Relaxed structures: I41/amd YSi2(103) on Pm-3m Po(100)

3 cells of YSi2(103) on 10 of Po(100), with [3-1-1] along [01-1]; the film is strained by +1.0% and −2.4% in the plane and +1.0% along its normal. The learned potential PET-MAD placed the film on the substrate, for up to three pairs of terminations. DFT then relaxed up to 6 Å on each side of the interface, with the rest of the substrate held and the rest of the film rigid, and the same atoms of each slab alone.

The interface (40 Po, 48 Si and 24 Y atoms), relaxed in r2SCAN+rVV10:
112
Lattice="-6.6302 6.6302 0 -9.9453 -6.6302 0 0 0 38.4" pbc="T T F"
Po -9.956 -3.352 7.376
Po -6.641 -3.352 7.376
Po -13.271 -0.037 7.376
Po -9.956 -0.037 7.376
Po -6.641 -0.037 7.376
Po -3.326 -0.037 7.376
Po -9.956 3.278 7.376
Po -6.641 3.278 7.376
Po -3.326 3.278 7.376
Po -6.641 6.593 7.376
Po -9.94 -3.332 10.812
Po -6.625 -3.332 10.812
Po -13.255 -0.017 10.812
Po -9.94 -0.017 10.812
Po -6.625 -0.017 10.812
Po -3.31 -0.017 10.812
Po -9.94 3.299 10.812
Po -6.625 3.299 10.812
Po -3.31 3.299 10.812
Po -6.625 6.614 10.812
Po -13.237 -3.31 13.931
Po -16.513 -0.007 13.921
Po -6.661 3.299 13.883
Po -9.9 -3.322 14.021
Po -6.572 -3.313 14.033
Po -13.216 -0.003 13.985
Po -9.897 -0.008 14.001
Po -6.596 -0.005 13.983
Po -3.267 -0.011 13.991
Po -9.946 3.293 14.014
Po -5.437 3.494 16.856
Po -9.217 -3.864 17.352
Po -2.911 -0.108 17.368
Po -5.981 -2.559 17.511
Po -6.484 6.327 17.503
Po -5.993 0.579 17.594
Po -12.274 -3.452 17.822
Po -9.253 -0.816 17.876
Po -12.868 0.734 17.902
Po -9.275 3.043 17.907
Si -11.577 -1.138 19.227
Si -8.244 1.317 19.58
Si -5.18 3.748 19.699
Si -9.67 -3.928 20.223
Si -6.4 -1.758 20.193
Si -3.086 0.462 20.17
Y -11.32 2.306 20.332
Y -14.68 0.005 20.437
Y -7.953 4.476 20.444
Y -12.56 -3.288 21.129
Si -4.221 -1.417 21.104
Si -0.902 0.802 21.074
Si -7.51 -3.659 21.169
Y -9.148 -1.05 21.164
Y -5.841 1.18 21.174
Si -12.002 -0.323 21.516
Si -8.765 1.95 21.799
Si -5.427 4.143 21.953
Si -13.188 1.491 22.682
Si -9.924 3.801 22.692
Si -6.635 6.032 22.713
Si -11.169 -1.657 23.308
Si -7.834 0.483 23.383
Y -9.448 -4.303 23.498
Y -6.153 -2.104 23.506
Y -2.844 0.113 23.512
Si -4.482 2.675 23.474
Si -12.253 -3.535 24.189
Si -9.025 -1.36 24.185
Y -13.958 -0.99 24.232
Si -5.697 0.839 24.204
Y -10.644 1.226 24.206
Y -7.329 3.424 24.238
Si -13.494 1.961 24.991
Si -10.179 4.171 24.991
Si -6.864 6.381 24.991
Si -11.361 -5.032 25.755
Si -8.046 -2.822 25.755
Si -4.731 -0.612 25.755
Y -10.889 -2.109 26.466
Y -7.574 0.101 26.466
Si -12.552 0.473 26.503
Y -4.259 2.312 26.466
Si -9.237 2.683 26.503
Si -5.922 4.893 26.503
Y -8.737 -5.446 27.277
Y -5.422 -3.236 27.277
Si -13.712 -1.39 27.252
Y -2.107 -1.026 27.277
Si -10.397 0.82 27.252
Si -7.082 3.03 27.252
Si -11.585 -4.725 28.024
Si -8.27 -2.515 28.024
Si -4.955 -0.305 28.024
Si -12.79 -2.844 28.803
Si -9.475 -0.634 28.803
Si -6.16 1.576 28.803
Y -12.309 0.074 29.588
Y -8.994 2.283 29.588
Y -5.679 4.494 29.588
Si -7.347 -3.922 29.666
Si -4.032 -1.712 29.666
Si -0.717 0.498 29.666
Y -10.22 -3.155 30.216
Y -6.905 -0.945 30.216
Y -3.59 1.265 30.216
Si -15.126 0.829 30.518
Si -11.811 3.039 30.518
Si -8.496 5.249 30.518
Si -12.995 -2.554 31.06
Si -9.68 -0.344 31.06
Si -6.365 1.866 31.06

The strained slab of I41/amd YSi2(103) alone (48 Si and 24 Y atoms), relaxed in r2SCAN+rVV10:
72
Lattice="-6.6302 6.6302 0 -9.9453 -6.6302 0 0 0 25.6" pbc="T T F"
Si -11.888 -0.503 7.129
Si -8.573 1.707 7.129
Si -5.258 3.917 7.129
Si -9.773 -3.815 7.658
Si -6.458 -1.605 7.658
Si -3.143 0.605 7.658
Y -14.652 0.113 8.003
Y -11.337 2.323 8.003
Y -8.022 4.533 8.003
Si -7.559 -3.558 8.398
Si -4.244 -1.348 8.398
Si -0.929 0.862 8.398
Y -12.578 -3.122 8.624
Y -9.263 -0.912 8.624
Y -5.947 1.298 8.624
Si -12.094 -0.188 9.378
Si -8.779 2.022 9.378
Si -5.464 4.232 9.378
Si -13.319 1.701 10.135
Si -10.003 3.911 10.135
Si -6.688 6.121 10.135
Y -9.494 -4.25 10.898
Y -6.179 -2.041 10.898
Si -11.164 -1.669 10.914
Y -2.864 0.17 10.898
Si -7.849 0.542 10.914
Si -4.534 2.752 10.914
Si -12.307 -3.554 11.626
Si -8.992 -1.344 11.626
Si -5.677 0.867 11.626
Y -13.971 -0.965 11.717
Y -10.656 1.246 11.716
Y -7.341 3.456 11.716
Si -13.49 1.953 12.435
Si -10.175 4.163 12.435
Si -6.86 6.373 12.435
Si -11.357 -5.04 13.199
Si -8.042 -2.83 13.199
Si -4.727 -0.62 13.199
Y -10.885 -2.117 13.91
Y -7.57 0.093 13.91
Si -12.548 0.464 13.947
Y -4.255 2.303 13.91
Si -9.233 2.675 13.947
Si -5.918 4.885 13.947
Y -8.733 -5.454 14.72
Y -5.418 -3.244 14.72
Si -13.708 -1.398 14.696
Y -2.103 -1.034 14.72
Si -10.393 0.812 14.696
Si -7.078 3.022 14.696
Si -11.581 -4.733 15.468
Si -8.265 -2.523 15.468
Si -4.95 -0.313 15.468
Si -12.786 -2.852 16.247
Si -9.471 -0.642 16.247
Si -6.156 1.568 16.247
Y -12.305 0.065 17.032
Y -8.99 2.275 17.032
Y -5.675 4.485 17.032
Si -7.343 -3.931 17.11
Si -4.028 -1.721 17.11
Si -0.713 0.489 17.11
Y -10.216 -3.164 17.659
Y -6.901 -0.954 17.659
Y -3.586 1.256 17.659
Si -15.122 0.82 17.962
Si -11.807 3.03 17.962
Si -8.492 5.24 17.962
Si -12.991 -2.563 18.503
Si -9.676 -0.353 18.503
Si -6.361 1.857 18.503
